Relaxed surfaces of Ti3O3N2 (Cmcm)

Miller indices refer to the conventional cell with roughly a = 3.8 Å, b = 9.8 Å, c = 9.8 Å. A slab's termination, or an adsorbate's site, needn't be the most stable one. Unless it was free, the lattice is the bulk crystal's, which may come from another functional.

A (110) slab (12 N, 18 O and 18 Ti atoms), relaxed in r2SCAN:
48
Lattice="5.2341 0 0 0 9.8323 0 0 0 23.9845" pbc="T T F"
N 1.237 5.675 7.381
N 1.237 9.073 7.381
O 1.839 2.458 7.654
Ti 2.058 7.374 7.923
Ti 2.507 0.546 8.06
Ti 2.507 4.37 8.06
O 3.527 6.084 8.308
O 3.527 8.665 8.308
O 4.387 1.156 8.456
O 4.387 3.76 8.456
Ti 5.216 5.464 8.857
Ti 5.216 9.285 8.857
Ti 0.501 2.458 9.04
O 0.93 7.374 9.38
N 1.489 0.731 9.561
N 1.489 4.185 9.561
N 4.909 5.675 10.895
N 4.909 9.074 10.895
O 0.209 2.458 11.059
Ti 0.614 7.374 11.377
Ti 1.142 0.501 11.527
Ti 1.142 4.415 11.527
O 2.033 6.08 11.876
O 2.033 8.668 11.876
O 2.878 1.164 12.108
O 2.878 3.752 12.108
Ti 3.769 5.417 12.458
Ti 3.769 9.331 12.458
Ti 4.296 2.458 12.607
O 4.702 7.374 12.925
N 0.001 0.759 13.089
N 0.001 4.157 13.089
N 3.421 5.647 14.423
N 3.421 9.102 14.423
O 3.981 2.458 14.605
Ti 4.41 7.374 14.944
Ti 4.929 0.548 15.128
Ti 4.929 4.368 15.128
O 0.524 6.072 15.528
O 0.524 8.676 15.528
O 1.383 1.168 15.676
O 1.383 3.748 15.676
Ti 2.404 5.462 15.924
Ti 2.404 9.287 15.924
Ti 2.853 2.458 16.062
O 3.072 7.374 16.33
N 3.674 0.759 16.604
N 3.674 4.157 16.604

A (010) slab (12 N, 18 O and 18 Ti atoms), relaxed in r2SCAN:
48
Lattice="3.8137 0 0 0 9.8323 0 0 0 28.4481" pbc="T T F"
O 0 5.968 7.36
O 0 8.78 7.36
Ti 0 0.39 8.455
Ti 0 4.526 8.455
Ti 0 7.374 8.554
N 1.907 0.755 8.774
N 1.907 4.161 8.774
O 0 2.458 9.321
O 1.907 7.374 9.259
Ti 1.907 2.458 9.803
N 0 5.659 9.944
N 0 9.09 9.944
Ti 1.907 5.477 10.422
Ti 1.907 9.271 10.422
O 1.907 1.144 11.344
O 1.907 3.772 11.344
O 1.907 6.093 12.233
O 1.907 8.655 12.233
Ti 1.907 0.529 13.171
Ti 1.907 4.388 13.171
N 0 0.757 13.663
N 0 4.159 13.663
Ti 1.907 7.374 13.756
O 1.907 2.458 14.19
O 0 7.374 14.258
Ti 0 2.458 14.692
N 1.907 5.674 14.785
N 1.907 9.075 14.785
Ti 0 5.445 15.277
Ti 0 9.304 15.277
O 0 1.177 16.215
O 0 3.739 16.215
O 0 6.06 17.104
O 0 8.689 17.104
Ti 0 0.561 18.026
Ti 0 4.355 18.026
N 1.907 0.742 18.504
N 1.907 4.174 18.504
Ti 0 7.374 18.645
O 1.907 7.374 19.127
O 0 2.458 19.189
N 0 5.671 19.674
N 0 9.077 19.674
Ti 1.907 2.458 19.894
Ti 1.907 5.306 19.993
Ti 1.907 9.442 19.993
O 1.907 1.052 21.088
O 1.907 3.864 21.088

A (100) slab (24 N, 36 O and 36 Ti atoms), relaxed in r2SCAN:
96
Lattice="9.7488 0 0 0 9.8323 0 0 0 24.2342" pbc="T T F"
O 0.399 1.148 7.216
O 0.399 3.768 7.216
O 9.35 6.064 7.216
O 9.35 8.684 7.216
N 2.886 0.778 7.346
N 2.886 4.138 7.346
N 6.862 5.694 7.346
N 6.862 9.055 7.346
O 7.519 2.458 7.362
O 2.23 7.374 7.362
Ti 8.309 0.544 7.469
Ti 1.87 2.458 7.51
Ti 8.309 4.372 7.469
Ti 1.44 5.46 7.469
Ti 7.878 7.374 7.51
Ti 1.44 9.288 7.469
Ti 3.485 0.563 9.156
O 5.343 1.158 9.178
Ti 6.836 2.458 9.154
O 5.343 3.758 9.178
Ti 3.485 4.353 9.156
Ti 6.263 5.48 9.156
O 4.406 6.074 9.178
Ti 2.913 7.374 9.154
O 4.406 8.674 9.178
Ti 6.263 9.269 9.156
N 7.917 0.722 9.255
O 2.393 2.458 9.293
N 7.917 4.194 9.255
N 1.832 5.638 9.255
O 7.356 7.374 9.293
N 1.832 9.111 9.255
O 7.328 2.458 11.117
O 2.421 7.374 11.117
Ti 8.352 0.498 11.205
N 2.996 0.766 11.161
O 0.435 1.164 11.202
O 0.435 3.752 11.202
N 2.996 4.15 11.161
Ti 8.352 4.418 11.205
Ti 1.397 5.415 11.205
N 6.753 5.682 11.161
O 9.314 6.08 11.202
O 9.314 8.668 11.202
N 6.753 9.066 11.161
Ti 1.397 9.334 11.205
Ti 1.942 2.458 11.26
Ti 7.807 7.374 11.26
Ti 3.478 0.498 13.029
O 5.309 1.164 13.032
Ti 6.816 2.458 12.974
O 5.309 3.752 13.032
Ti 3.478 4.418 13.029
Ti 6.271 5.415 13.029
O 4.44 6.08 13.032
Ti 2.932 7.374 12.974
O 4.44 8.668 13.032
Ti 6.271 9.334 13.029
N 7.87 0.766 13.073
O 2.454 2.458 13.117
N 7.87 4.15 13.073
N 1.879 5.682 13.073
O 7.295 7.374 13.117
N 1.879 9.066 13.073
O 7.267 2.458 14.941
O 2.482 7.374 14.941
N 3.043 0.722 14.979
N 3.043 4.194 14.979
N 6.706 5.638 14.979
N 6.706 9.111 14.979
Ti 8.36 0.563 15.079
O 0.468 1.158 15.056
Ti 1.961 2.458 15.08
O 0.468 3.758 15.056
Ti 8.36 4.353 15.079
Ti 1.389 5.48 15.079
O 9.281 6.074 15.056
Ti 7.787 7.374 15.08
O 9.281 8.674 15.056
Ti 1.389 9.269 15.079
Ti 6.745 2.458 16.724
Ti 3.004 7.374 16.724
Ti 3.434 0.544 16.766
Ti 3.434 4.372 16.766
Ti 6.315 5.46 16.766
Ti 6.315 9.288 16.766
N 7.761 0.778 16.888
O 2.644 2.458 16.872
N 7.761 4.138 16.888
N 1.988 5.694 16.888
O 7.105 7.374 16.872
N 1.988 9.055 16.888
O 5.273 1.148 17.019
O 5.273 3.768 17.019
O 4.475 6.064 17.019
O 4.475 8.684 17.019

A (023) slab (16 N, 24 O and 24 Ti atoms), relaxed in r2SCAN:
64
Lattice="3.8137 0 0 1.9068 17.6213 0 0 0 25.2736" pbc="T T F"
O 3.814 2.832 7.391
O 1.907 8.435 7.77
O 3.814 6.125 7.946
N 1.907 0.538 8.11
N 1.907 12.055 8.09
Ti 3.814 1.247 8.301
Ti 1.907 6.653 8.267
Ti 1.907 10.146 8.561
Ti 3.814 4.117 8.717
Ti 3.814 12.435 8.668
N 3.814 10.429 8.946
N 1.907 4.633 8.953
Ti 3.814 16.494 9.048
O 3.814 14.464 9.066
O 1.907 16.781 9.283
O 3.814 2.311 9.795
O 1.907 6.981 10.06
O 1.907 10.056 10.622
O 3.814 12.427 10.57
N 3.814 4.653 10.842
Ti 1.907 5.112 10.85
Ti 3.814 10.466 10.906
Ti 3.814 14.312 11.047
N 3.814 16.368 10.977
Ti 1.907 16.611 11.446
N 1.907 14.565 11.557
Ti 3.814 2.88 11.679
Ti 1.907 8.069 11.68
N 3.814 8.627 11.702
O 3.814 0.878 11.922
O 1.907 3.279 11.993
O 1.907 6.356 12.465
O 3.814 10.986 12.808
O 3.814 14.064 13.281
O 1.907 16.465 13.351
N 1.907 8.716 13.572
Ti 3.814 9.273 13.594
Ti 1.907 14.463 13.595
N 3.814 2.778 13.717
Ti 3.814 0.731 13.828
Ti 1.907 3.031 14.227
N 1.907 0.975 14.297
Ti 1.907 6.877 14.367
Ti 3.814 12.231 14.424
N 1.907 12.69 14.431
O 1.907 4.916 14.703
O 3.814 7.287 14.651
O 3.814 10.362 15.214
O 1.907 15.032 15.479
O 3.814 0.562 15.99
Ti 1.907 0.849 16.225
O 1.907 2.879 16.208
N 1.907 6.913 16.328
N 3.814 12.709 16.32
Ti 1.907 4.908 16.606
Ti 1.907 13.226 16.556
Ti 3.814 7.196 16.713
Ti 3.814 10.69 17.007
Ti 1.907 16.096 16.972
N 3.814 5.288 17.183
N 3.814 16.805 17.164
O 1.907 11.218 17.328
O 3.814 8.907 17.504
O 1.907 14.511 17.883
